Relaxed structures from a DFT study of these cases:
- tetrakis(tert-butoxo)hafnium adsorbed on a full inhibitor layer of aniline (bound by aniline → C6H6N* + ½ H2; 5.4 per nm²) on bare Cu(111)
- the reaction [C6H6N]* + Hf(OtBu)4 → OtBu* + [C6H6N]Hf(OtBu)3 (Hf(OtBu)4 = tetrakis(tert-butoxo)hafnium) at a full inhibitor layer of aniline (bound by aniline → C6H6N* + ½ H2; 5.4 per nm²) on bare Cu(111)
- the reaction Hf(OtBu)4 → C16H35HfO4* + H* (by C-H scission; Hf(OtBu)4 = tetrakis(tert-butoxo)hafnium) at a full inhibitor layer of aniline (bound by aniline → C6H6N* + ½ H2; 5.4 per nm²) on bare Cu(111)
- tetrakis(tert-butoxo)hafnium adsorbed on a full inhibitor layer of aniline (bound by aniline → C6H6N* + ½ H2; 5.4 per nm²), less one molecule per cell, on bare Cu(111)
- the reaction Hf(OtBu)4 → C16H35HfO4* + H* (by C-H scission; Hf(OtBu)4 = tetrakis(tert-butoxo)hafnium) at a full inhibitor layer of aniline (bound by aniline → C6H6N* + ½ H2; 5.4 per nm²), less one molecule per cell, on bare Cu(111)
- the reaction [C6H6N]* + Hf(OtBu)4 → OtBu* + [C6H6N]Hf(OtBu)3 (Hf(OtBu)4 = tetrakis(tert-butoxo)hafnium) at a full inhibitor layer of aniline (bound by aniline → C6H6N* + ½ H2; 5.4 per nm²), less one molecule per cell, on bare Cu(111)
- the reaction Hf(OtBu)4 → Hf(OtBu)3* + OtBu* (Hf(OtBu)4 = tetrakis(tert-butoxo)hafnium) at a full inhibitor layer of aniline (bound by aniline → C6H6N* + ½ H2; 5.4 per nm²), less one molecule per cell, on bare Cu(111)

They can include metastable forms and reference structures, such as a clean host or a free molecule. Learned potentials proposed many of the starting structures, and made any amorphous part.

A slab (C58Cu108H78HfN7O4), relaxed in r2SCAN+rVV10 with the first 54 atoms held:
256
Lattice="13.0813 0 0 -6.5407 11.3288 0 0 0 32.5" pbc="T T F"
Cu 2.907 0 6
Cu 7.267 0 6
Cu 11.628 0 6
Cu 0.727 1.259 6
Cu 5.087 1.259 6
Cu 9.448 1.259 6
Cu -1.454 2.518 6
Cu 2.907 2.518 6
Cu 7.267 2.518 6
Cu 0.727 3.776 6
Cu 5.087 3.776 6
Cu 9.448 3.776 6
Cu -1.454 5.035 6
Cu 2.907 5.035 6
Cu 7.267 5.035 6
Cu -3.634 6.294 6
Cu 0.727 6.294 6
Cu 5.087 6.294 6
Cu -1.454 7.553 6
Cu 2.907 7.553 6
Cu 7.267 7.553 6
Cu -3.634 8.811 6
Cu 0.727 8.811 6
Cu 5.087 8.811 6
Cu -5.814 10.07 6
Cu -1.453 10.07 6
Cu 2.907 10.07 6
Cu 1.454 0 8.056
Cu 5.814 0 8.056
Cu 10.174 0 8.056
Cu -0.727 1.259 8.056
Cu 3.634 1.259 8.056
Cu 7.994 1.259 8.056
Cu 1.454 2.518 8.056
Cu 5.814 2.518 8.056
Cu 10.174 2.518 8.056
Cu -0.727 3.776 8.056
Cu 3.634 3.776 8.056
Cu 7.994 3.776 8.056
Cu -2.907 5.035 8.056
Cu 1.454 5.035 8.056
Cu 5.814 5.035 8.056
Cu -0.727 6.294 8.056
Cu 3.634 6.294 8.056
Cu 7.994 6.294 8.056
Cu -2.907 7.553 8.056
Cu 1.454 7.553 8.056
Cu 5.814 7.553 8.056
Cu -5.087 8.811 8.056
Cu -0.727 8.811 8.056
Cu 3.634 8.811 8.056
Cu -2.907 10.07 8.056
Cu 1.454 10.07 8.056
Cu 5.814 10.07 8.056
Cu 2.159 1.241 10.045
Cu 8.708 2.509 10.039
Cu 6.524 1.226 10.102
Cu 10.902 1.212 10.085
Cu -0.013 2.504 10.071
Cu 4.369 2.492 10.098
Cu 2.176 3.787 10.093
Cu 6.518 3.795 10.135
Cu 10.903 3.754 10.065
Cu 8.709 5.036 10.112
Cu 0.019 5.055 10.093
Cu -2.216 6.276 10.118
Cu 6.547 6.264 10.083
Cu 0.007 7.523 10.11
Cu 4.356 7.532 10.094
Cu -4.313 7.551 10.15
Cu -2.171 8.816 10.112
Cu 2.178 8.791 10.095
Cu 6.504 8.796 10.095
Cu -4.361 10.026 10.087
Cu 4.353 10.058 10.148
Cu -2.155 11.321 10.135
Cu 2.136 11.321 10.061
Cu 6.507 11.298 10.11
Cu 4.321 4.981 10.169
Cu 2.201 6.307 10.168
Cu -0.012 10.077 10.17
Cu 2.845 0.032 12.016
Cu 9.411 1.245 12.02
Cu 2.84 2.492 12.039
Cu 7.327 2.487 11.998
Cu 7.282 7.567 12.029
Cu 2.766 10.147 12.039
Cu 0.694 1.228 12.096
Cu 11.619 2.477 12.096
Cu 0.679 3.711 12.071
Cu 9.489 3.7 12.063
Cu -1.459 4.986 12.071
Cu 5.119 6.221 12.058
Cu -1.437 7.476 12.084
Cu 0.719 8.768 12.09
Cu -5.803 10.053 12.101
Cu 5.085 1.226 12.192
Cu 7.292 4.993 12.25
Cu 2.973 7.65 12.211
Cu 5.14 8.751 12.199
Cu -1.435 10.021 12.215
Cu 5.058 3.721 12.254
Cu 2.843 4.992 12.274
Cu 9.465 6.228 12.298
Cu 0.736 6.294 12.255
Cu -3.616 8.791 12.289
Cu 5.029 11.307 12.254
N 5.38 2.423 13.784
N 4.036 8.303 13.84
N -2.595 9.696 13.813
H -0.403 4.231 13.941
N 8.248 5.709 13.874
N 1.789 5.785 13.871
H 2.674 2.283 14.003
H 4.869 5.708 13.977
H 6.665 9.558 13.994
N 11.499 0.269 14.13
H 6.355 2.477 14.078
H 8.825 3.08 14.07
H -3.023 10.589 14.064
H 2.42 6.511 14.204
H 7.834 6.587 14.181
H -1.742 7.147 14.223
H 3.728 9.218 14.167
H 1.781 10.692 14.403
H 10.805 0.908 14.504
C 3.229 2.191 14.944
C 0.075 4.388 14.915
C 4.947 6.282 14.909
C 6.735 10.147 14.916
C 4.624 2.265 14.957
C 8.87 3.626 15.019
C 8.584 4.997 15.033
C 1.212 5.197 15.002
C 4.507 7.608 14.966
C -2.248 9.091 15.032
H 0.106 10.851 14.969
H 7.764 0.898 15.078
C -1.846 7.754 15.127
C 5.819 11.201 15.111
C 1.141 11.142 15.175
H 1.936 8.673 15.745
H -4.825 8.888 15.72
H -1.437 3.281 15.917
H 5.734 4.59 15.946
C -5.491 9.722 15.913
H 1.419 1.986 16.044
C -0.522 3.844 16.037
C 5.404 5.616 16.035
C 2.497 2.034 16.105
H 9.357 1.86 16.159
C 5.261 2.187 16.203
H 6.342 2.257 16.248
C 9.159 2.93 16.185
C 4.533 8.239 16.219
C -2.369 9.827 16.22
H -2.663 10.871 16.169
C 1.738 5.435 16.284
C 8.604 5.645 16.279
H 8.385 6.706 16.326
H 4.19 9.266 16.294
C 12.369 0.484 16.384
H -1.349 6.118 16.404
H 2.62 6.059 16.39
C -1.637 7.159 16.36
H 11.699 1.315 16.568
H 0.397 8.855 16.589
C 1.449 9.142 16.603
C 1.602 10.661 16.557
O 2.956 11.049 16.707
C -5.48 10.354 17.152
C 3.141 1.957 17.335
C 0.016 4.07 17.299
C 5.405 6.246 17.274
C 4.959 7.561 17.35
C 0.183 0.084 17.361
C 4.526 2.041 17.371
C 9.165 3.588 17.41
C 1.153 4.867 17.405
C 8.887 4.951 17.445
C -1.823 7.881 17.535
H 1.912 8.749 17.513
C -2.178 9.222 17.452
H -0.305 11.149 17.502
C 0.763 11.287 17.668
H 7.521 1.025 17.753
H -4.78 10.053 17.92
H 2.564 1.847 18.247
H -0.447 3.637 18.178
H 5.749 5.715 18.154
Cu 3.865 10.964 18.245
H 0.227 0.643 18.286
H 5.052 1.984 18.316
H 9.372 3.03 18.317
H 4.94 8.078 18.305
H 1.599 5.049 18.377
H 8.889 5.49 18.387
H -2.31 9.817 18.35
H -1.677 7.4 18.496
H 1.027 10.81 18.619
H 0.829 7.512 19.081
H 7.026 2.89 19.404
H -0.621 9.424 19.822
H 10.884 2.052 19.916
H 5.267 9.869 19.859
N 4.796 10.771 19.88
C 0.966 7.207 20.119
H 1.965 6.777 20.224
H 5.988 1.782 20.318
H 0.228 6.434 20.346
C 12.222 0.433 20.366
C 11.84 1.777 20.351
C 6.637 2.657 20.397
H 9.124 3.798 20.46
H 6.042 3.504 20.746
O 1.824 9.337 20.738
O 8.497 1.242 20.845
H -0.708 3.791 20.826
C 0.396 0.094 20.882
C -0.393 2.754 20.853
C -0.539 9.079 20.853
H -5.83 10.384 20.874
Hf 2.895 10.9 20.95
H -1.364 8.393 21.059
C 0.808 8.395 21.058
C 1.246 1.08 21.363
C 0.857 2.416 21.358
C 7.782 2.357 21.356
C 8.742 3.54 21.45
H -0.629 9.941 21.519
H 2.223 0.802 21.739
H 1.526 3.183 21.727
H 8.234 4.416 21.859
H 9.586 3.29 22.096
C 0.995 7.972 22.511
H 1.978 7.518 22.647
H 6.588 1.124 22.666
C 7.25 1.99 22.738
O 3.549 10.801 22.732
H 0.233 7.246 22.803
H 6.688 2.819 23.174
H 0.92 8.839 23.17
H 6.001 9.941 23.198
H 12.092 1.071 23.382
H 8.078 1.74 23.404
H 4.815 8.765 23.8
C 5.271 9.739 23.984
C 4.201 10.825 23.99
H 10.598 1.646 24.141
C 11.369 0.874 24.176
H 2.702 9.571 24.908
H 5.794 9.703 24.942
H 2.374 11.307 25.038
H 11.881 0.939 25.139
C 3.158 10.549 25.068
H 3.615 10.561 26.059

A slab (C40Cu108H45N6O), relaxed in r2SCAN+rVV10 with the first 54 atoms held:
200
Lattice="13.0813 0 0 -6.5407 11.3288 0 0 0 32.5" pbc="T T F"
Cu 2.907 0 6
Cu 7.267 0 6
Cu 11.628 0 6
Cu 0.727 1.259 6
Cu 5.087 1.259 6
Cu 9.448 1.259 6
Cu -1.454 2.518 6
Cu 2.907 2.518 6
Cu 7.267 2.518 6
Cu 0.727 3.776 6
Cu 5.087 3.776 6
Cu 9.448 3.776 6
Cu -1.454 5.035 6
Cu 2.907 5.035 6
Cu 7.267 5.035 6
Cu -3.634 6.294 6
Cu 0.727 6.294 6
Cu 5.087 6.294 6
Cu -1.454 7.553 6
Cu 2.907 7.553 6
Cu 7.267 7.553 6
Cu -3.634 8.811 6
Cu 0.727 8.811 6
Cu 5.087 8.811 6
Cu -5.814 10.07 6
Cu -1.453 10.07 6
Cu 2.907 10.07 6
Cu 1.454 0 8.056
Cu 5.814 0 8.056
Cu 10.174 0 8.056
Cu -0.727 1.259 8.056
Cu 3.634 1.259 8.056
Cu 7.994 1.259 8.056
Cu 1.454 2.518 8.056
Cu 5.814 2.518 8.056
Cu 10.174 2.518 8.056
Cu -0.727 3.776 8.056
Cu 3.634 3.776 8.056
Cu 7.994 3.776 8.056
Cu -2.907 5.035 8.056
Cu 1.454 5.035 8.056
Cu 5.814 5.035 8.056
Cu -0.727 6.294 8.056
Cu 3.634 6.294 8.056
Cu 7.994 6.294 8.056
Cu -2.907 7.553 8.056
Cu 1.454 7.553 8.056
Cu 5.814 7.553 8.056
Cu -5.087 8.811 8.056
Cu -0.727 8.811 8.056
Cu 3.634 8.811 8.056
Cu -2.907 10.07 8.056
Cu 1.454 10.07 8.056
Cu 5.814 10.07 8.056
Cu 10.887 1.227 10.041
Cu 8.709 2.491 10.047
Cu 2.134 1.25 10.083
Cu 6.515 1.219 10.115
Cu -0.011 2.473 10.118
Cu 4.353 2.493 10.109
Cu 2.167 3.78 10.101
Cu 6.509 3.788 10.137
Cu 10.901 3.76 10.059
Cu 0.012 5.041 10.094
Cu 8.702 5.032 10.107
Cu -2.219 6.272 10.12
Cu 6.544 6.264 10.085
Cu 0.005 7.517 10.11
Cu 4.359 7.518 10.076
Cu -4.315 7.553 10.141
Cu -2.168 8.811 10.113
Cu 2.182 8.802 10.133
Cu 6.505 8.798 10.078
Cu -4.343 10.026 10.078
Cu 4.313 10.018 10.102
Cu -6.522 11.318 10.078
Cu -2.162 11.327 10.142
Cu 2.138 11.306 10.112
Cu 4.312 4.981 10.169
Cu 2.189 6.299 10.156
Cu -0.012 10.069 10.163
Cu 2.812 0.052 12.019
Cu 7.34 2.487 11.993
Cu 7.287 7.578 12.02
Cu 5.091 11.267 11.963
Cu 9.482 1.268 12.071
Cu 2.792 2.482 12.076
Cu 11.581 2.487 12.083
Cu 0.655 3.703 12.083
Cu 9.471 3.725 12.06
Cu -1.468 4.986 12.081
Cu 5.111 6.223 12.065
Cu -1.442 7.476 12.093
Cu 0.719 8.747 12.086
Cu 7.279 10.044 12.063
Cu 5.038 1.273 12.215
Cu 7.278 5.008 12.241
Cu 3.002 7.576 12.16
Cu 5.177 8.765 12.188
Cu -1.448 10.037 12.192
Cu 2.788 10.161 12.177
Cu 5.034 3.747 12.25
Cu 2.82 4.965 12.277
Cu 9.463 6.246 12.282
Cu 0.724 6.269 12.252
Cu -3.618 8.802 12.284
Cu 0.617 1.202 12.473
H 0.527 11.282 13.625
N 5.363 2.516 13.809
N 8.195 5.834 13.844
N 4.156 8.101 13.764
N -2.643 9.753 13.793
N 1.777 5.793 13.881
H 6.353 2.579 14.044
H 3.744 8.999 14.043
H -3.031 10.675 14.005
Cu 10.928 0.415 14.147
H 8.94 3.262 14.118
H -0.457 4.316 14.102
H 7.766 6.718 14.118
H 2.692 2.583 14.209
H 4.887 5.507 14.204
H 2.456 6.499 14.157
H 0.799 8.866 14.18
O 2.947 10.562 14.184
H -5.394 10.255 14.288
N -0.387 1.111 14.353
H -2.06 7.182 14.378
C 7.359 0.194 14.654
H 7.791 1.2 14.658
H -0.487 2.075 14.668
C 4.642 7.524 14.946
C 4.683 2.395 15.03
C 8.53 5.175 15.03
C -2.227 9.232 15.03
C 3.288 2.416 15.111
C 8.903 3.828 15.053
C 0.044 4.519 15.053
C 1.206 5.3 15.057
C 4.975 6.17 15.068
C 1.259 9.129 15.149
C 1.849 10.526 15.126
C -1.946 7.876 15.213
H 6.469 0.181 15.281
C -5.71 10.527 15.295
H 2.016 8.382 15.387
C 0.019 0.319 15.469
H 0.469 9.069 15.897
H 4.563 9.388 16.01
H -2.373 11.14 16.018
C 4.741 8.323 16.099
C -2.125 10.09 16.137
H 9.466 2.138 16.218
C 5.4 2.265 16.235
H 6.483 2.31 16.215
C 9.191 3.184 16.245
H -1.471 3.538 16.187
C -0.531 4.073 16.233
H -4.622 8.939 16.217
C 2.638 2.281 16.326
C 1.76 5.622 16.309
C 5.34 5.634 16.294
C 8.472 5.848 16.261
H 8.167 6.888 16.275
H 1.559 2.332 16.356
H 5.583 4.584 16.359
H 2.657 6.229 16.353
C -5.276 9.786 16.381
H 9.672 0.288 16.506
C -1.566 7.398 16.458
C 2.35 10.854 16.536
H -1.362 6.343 16.578
C 12.698 0.647 16.775
H 12.052 1.503 16.931
H 2.769 9.973 17.021
H 1.526 11.223 17.151
C 5.064 7.774 17.329
C 4.744 2.122 17.448
C 5.358 6.42 17.439
C -1.747 9.606 17.378
C 3.355 2.116 17.505
C 9.127 3.859 17.459
C 0.041 4.377 17.464
C 1.191 5.161 17.486
C 8.767 5.204 17.45
C -1.461 8.254 17.549
C -5.64 10.144 17.673
C -6.476 11.239 17.861
H 5.104 8.419 18.2
H -1.685 10.295 18.214
H 2.835 2.009 18.449
H 5.332 2.026 18.355
H 9.351 3.349 18.388
H -0.418 4.034 18.384
H 1.657 5.422 18.429
H 8.707 5.76 18.379
H 5.618 5.983 18.396
H -1.162 7.867 18.516
H -5.281 9.569 18.519
H 12.837 0.197 18.86

A molecule (C18H33HfNO3), relaxed in r2SCAN+rVV10:
56
C18H33HfNO3
N 2.109 0.879 -0.636
C 2.164 0.909 -2.02
C 0.975 0.942 -2.769
C 1.003 0.926 -4.155
C 2.212 0.893 -4.841
C 3.396 0.881 -4.111
C 3.377 0.887 -2.725
H 3.03 0.951 -0.221
H 0.019 1.007 -2.254
H 0.068 0.951 -4.704
H 2.232 0.886 -5.924
H 4.349 0.864 -4.627
H 4.309 0.866 -2.169
Hf 0.458 0.29 0.472
C -2.114 3.571 0.631
C -2.243 2.156 0.078
C -2.625 2.184 -1.398
C -3.258 1.35 0.883
O -0.983 1.523 0.195
H -1.355 4.122 0.074
H -3.061 4.107 0.556
H -1.816 3.538 1.681
H -3.599 2.657 -1.54
H -1.881 2.743 -1.969
H -2.674 1.166 -1.792
H -3.316 0.33 0.497
H -2.955 1.307 1.931
H -4.251 1.799 0.827
C 0.853 -2.917 -1.751
C -0.388 -2.562 -0.939
C -1.546 -2.188 -1.858
C -0.779 -3.704 -0.008
O -0.08 -1.434 -0.138
H 0.668 -3.79 -2.381
H 1.138 -2.079 -2.39
H 1.686 -3.142 -1.082
H -1.256 -1.356 -2.504
H -2.413 -1.887 -1.266
H -1.832 -3.032 -2.489
H -1.032 -4.601 -0.577
H 0.048 -3.941 0.663
H -1.644 -3.419 0.593
C 1.35 -1.689 3.708
C 0.949 -0.218 3.652
C 1.91 0.641 4.464
C -0.486 -0.031 4.134
O 1.021 0.211 2.301
H 1.307 -2.067 4.731
H 0.676 -2.284 3.089
H 2.367 -1.815 3.333
H 1.899 0.348 5.516
H 1.628 1.692 4.392
H 2.926 0.53 4.083
H -0.591 -0.329 5.179
H -1.167 -0.638 3.533
H -0.779 1.017 4.04

A slab (C58Cu108H78HfN7O4), relaxed in r2SCAN+rVV10 with the first 54 atoms held:
256
Lattice="13.0813 0 0 -6.5407 11.3288 0 0 0 32.5" pbc="T T F"
Cu 2.907 0 6
Cu 7.267 0 6
Cu 11.628 0 6
Cu 0.727 1.259 6
Cu 5.087 1.259 6
Cu 9.448 1.259 6
Cu -1.454 2.518 6
Cu 2.907 2.518 6
Cu 7.267 2.518 6
Cu 0.727 3.776 6
Cu 5.087 3.776 6
Cu 9.448 3.776 6
Cu -1.454 5.035 6
Cu 2.907 5.035 6
Cu 7.267 5.035 6
Cu -3.634 6.294 6
Cu 0.727 6.294 6
Cu 5.087 6.294 6
Cu -1.454 7.553 6
Cu 2.907 7.553 6
Cu 7.267 7.553 6
Cu -3.634 8.811 6
Cu 0.727 8.811 6
Cu 5.087 8.811 6
Cu -5.814 10.07 6
Cu -1.453 10.07 6
Cu 2.907 10.07 6
Cu 1.454 0 8.056
Cu 5.814 0 8.056
Cu 10.174 0 8.056
Cu -0.727 1.259 8.056
Cu 3.634 1.259 8.056
Cu 7.994 1.259 8.056
Cu 1.454 2.518 8.056
Cu 5.814 2.518 8.056
Cu 10.174 2.518 8.056
Cu -0.727 3.776 8.056
Cu 3.634 3.776 8.056
Cu 7.994 3.776 8.056
Cu -2.907 5.035 8.056
Cu 1.454 5.035 8.056
Cu 5.814 5.035 8.056
Cu -0.727 6.294 8.056
Cu 3.634 6.294 8.056
Cu 7.994 6.294 8.056
Cu -2.907 7.553 8.056
Cu 1.454 7.553 8.056
Cu 5.814 7.553 8.056
Cu -5.087 8.811 8.056
Cu -0.727 8.811 8.056
Cu 3.634 8.811 8.056
Cu -2.907 10.07 8.056
Cu 1.454 10.07 8.056
Cu 5.814 10.07 8.056
Cu 8.67 0.011 10.083
Cu 2.16 1.221 10.088
Cu 6.509 1.218 10.146
Cu 10.895 1.238 10.068
Cu 0.008 2.473 10.138
Cu 4.369 2.495 10.089
Cu 8.707 2.508 10.059
Cu -2.166 3.758 10.071
Cu 2.156 3.791 10.072
Cu 6.519 3.758 10.09
Cu 0.011 5.044 10.091
Cu 8.737 5.043 10.098
Cu -2.203 6.294 10.109
Cu 2.2 6.306 10.126
Cu 6.546 6.284 10.101
Cu 0.026 7.545 10.129
Cu 4.36 7.53 10.099
Cu 8.707 7.54 10.089
Cu -2.155 8.823 10.075
Cu 2.159 8.806 10.104
Cu 4.364 10.031 10.091
Cu -4.371 10.068 10.084
Cu -0.007 10.08 10.096
Cu 6.537 11.315 10.104
Cu 4.336 0.001 10.202
Cu 4.338 4.985 10.165
Cu 6.512 8.755 10.169
Cu 2.847 2.542 11.969
Cu 7.334 2.516 12.046
Cu -3.586 8.843 12.009
Cu 2.869 10.187 12.015
Cu 11.6 0.003 12.089
Cu 9.475 1.287 12.075
Cu 11.612 2.489 12.132
Cu 0.673 3.719 12.116
Cu 9.473 3.766 12.09
Cu -1.465 5.013 12.068
Cu 7.288 4.987 12.081
Cu 5.115 6.23 12.096
Cu -1.45 7.529 12.085
Cu 2.939 7.615 12.137
Cu 7.235 10.005 12.083
Cu 5.01 1.291 12.227
Cu 2.885 5.01 12.208
Cu -3.599 6.303 12.237
Cu 0.728 6.33 12.18
Cu 0.749 8.88 12.158
Cu -1.457 10.092 12.198
Cu 0.698 1.225 12.286
Cu 5.138 3.757 12.265
Cu 7.285 7.484 12.256
Cu 5.095 8.792 12.275
Cu -3.689 11.286 12.275
N -0.077 9.86 13.62
H 7.519 1.494 13.825
N 1.676 5.603 13.753
N 8.614 7.186 13.81
N 3.835 8.411 13.798
H 0.259 10.805 13.79
N 1.766 0.667 13.876
N 5.004 2.474 13.858
H -4.233 8.161 14.014
H -0.943 5.054 14.1
H 3.242 9.194 14.072
H 2.389 1.399 14.208
H 4.088 2.748 14.209
H 6 10.628 14.181
H 8.621 4.523 14.325
H 2.337 6.18 14.273
H 5.832 6.688 14.254
H 0.143 7.321 14.421
C 1.11 4.671 14.643
C -0.267 4.396 14.653
C 7.093 1.645 14.827
C -0.552 9.309 14.832
C 4.001 7.599 14.928
C 5.805 2.182 14.963
C 5.066 6.697 15.031
C -5.211 11.298 15.017
C 8.559 6.552 15.061
C -0.391 7.95 15.125
C 6.648 10.616 15.058
C 8.572 5.161 15.208
H -1.875 3.254 15.495
C -0.806 3.436 15.514
H -1.359 11.163 15.543
C 1.914 4.015 15.591
H 2.966 4.278 15.633
H 8.826 0.828 15.781
C -1.2 10.117 15.771
C 7.833 1.246 15.931
H 2.227 8.331 15.91
C 3.082 7.665 15.993
H -4.555 8.419 16.117
H 3.06 0.5 16.179
H 6.057 5.216 16.21
C 5.213 5.892 16.151
C 8.517 7.34 16.218
H 5.262 9.472 16.222
C 6.212 9.995 16.221
C -4.44 11.318 16.189
C 5.308 2.34 16.269
C -0.835 7.423 16.333
C 0.01 2.777 16.417
H 4.316 2.756 16.408
C 1.368 3.099 16.473
C 8.547 4.588 16.472
H -0.681 6.37 16.539
H 8.564 3.51 16.564
C -1.645 9.59 16.973
H -0.399 2.034 17.092
C 3.241 6.864 17.116
C 7.314 1.389 17.214
H 2.002 2.617 17.21
C 4.308 5.973 17.204
C -1.456 8.241 17.268
C 6.047 1.944 17.372
C 6.974 10.054 17.384
C -4.885 10.719 17.358
C 8.47 6.763 17.475
C 8.487 5.379 17.615
H 3.059 10.063 17.68
H -2.17 10.232 17.671
H 2.51 6.924 17.918
H 11.532 0.19 18.126
H 7.894 1.09 18.077
H 4.439 5.347 18.078
H -1.806 7.836 18.21
H -4.255 10.767 18.241
H 8.428 7.407 18.348
H 6.622 9.574 18.29
H 5.615 2.035 18.363
H -1.815 5.537 18.384
H 0.992 9.272 18.383
H 8.458 4.917 18.595
C 3.129 10.601 18.621
H -0.267 4.736 18.725
C 10.758 0.095 18.876
C -1.277 4.916 19.1
H -1.795 3.955 19.162
N 0.977 9.65 19.33
H 4.261 7.859 19.524
O 4.307 0.061 19.616
Cu -0.686 10.5 19.556
C 2.108 10.475 19.565
H 1.93 1.192 19.708
H 3.109 5.555 19.885
H 3.195 2.409 19.952
C 10.866 0.778 20.083
H 11.725 1.411 20.273
H -3.092 6.635 20.256
O -0.476 6.792 20.349
C 2.666 1.574 20.42
C -1.222 5.582 20.468
H 5.589 7.459 20.619
C 4.572 7.852 20.57
H -4.335 10.209 20.698
C 3.664 0.474 20.798
H 4.533 5.109 20.843
C 2.21 11.174 20.773
C 3.543 5.567 20.887
H 4.574 8.881 20.936
C 9.858 0.643 21.031
C -2.616 5.953 20.962
Hf 0.593 8.248 20.955
H 0.493 4.436 21.109
H 9.84 5.063 21.064
H 5.227 1.865 21.349
H 2.134 1.951 21.299
O 2.328 7.571 21.324
C 3.627 6.998 21.409
C -3.615 10.611 21.416
C -0.508 4.68 21.47
H 2.911 4.962 21.54
H 1.399 11.114 21.493
H -1.063 3.749 21.608
H -2.896 9.822 21.655
C 4.681 1.031 21.799
H -2.552 6.451 21.933
H 9.917 1.179 21.972
H 5.398 0.246 22.056
H -4.152 10.883 22.33
H -0.421 5.177 22.439
O -0.068 9.021 22.587
H 4.204 1.384 22.719
C 4.054 7.003 22.872
H 5.045 6.559 22.98
H 4.086 8.026 23.253
H 3.35 6.425 23.473
H 0.291 11.305 23.897
C -0.096 9.18 24
H -1.981 10.236 23.956
H 1.752 10.303 24.002
H -2.136 8.483 24.133
H -0.068 7.049 24.349
H 1.539 7.801 24.291
C -1.548 9.354 24.429
C 0.725 10.416 24.357
C 0.511 7.932 24.634
H 0.747 10.566 25.439
H -1.618 9.467 25.513
H 0.512 8.007 25.723
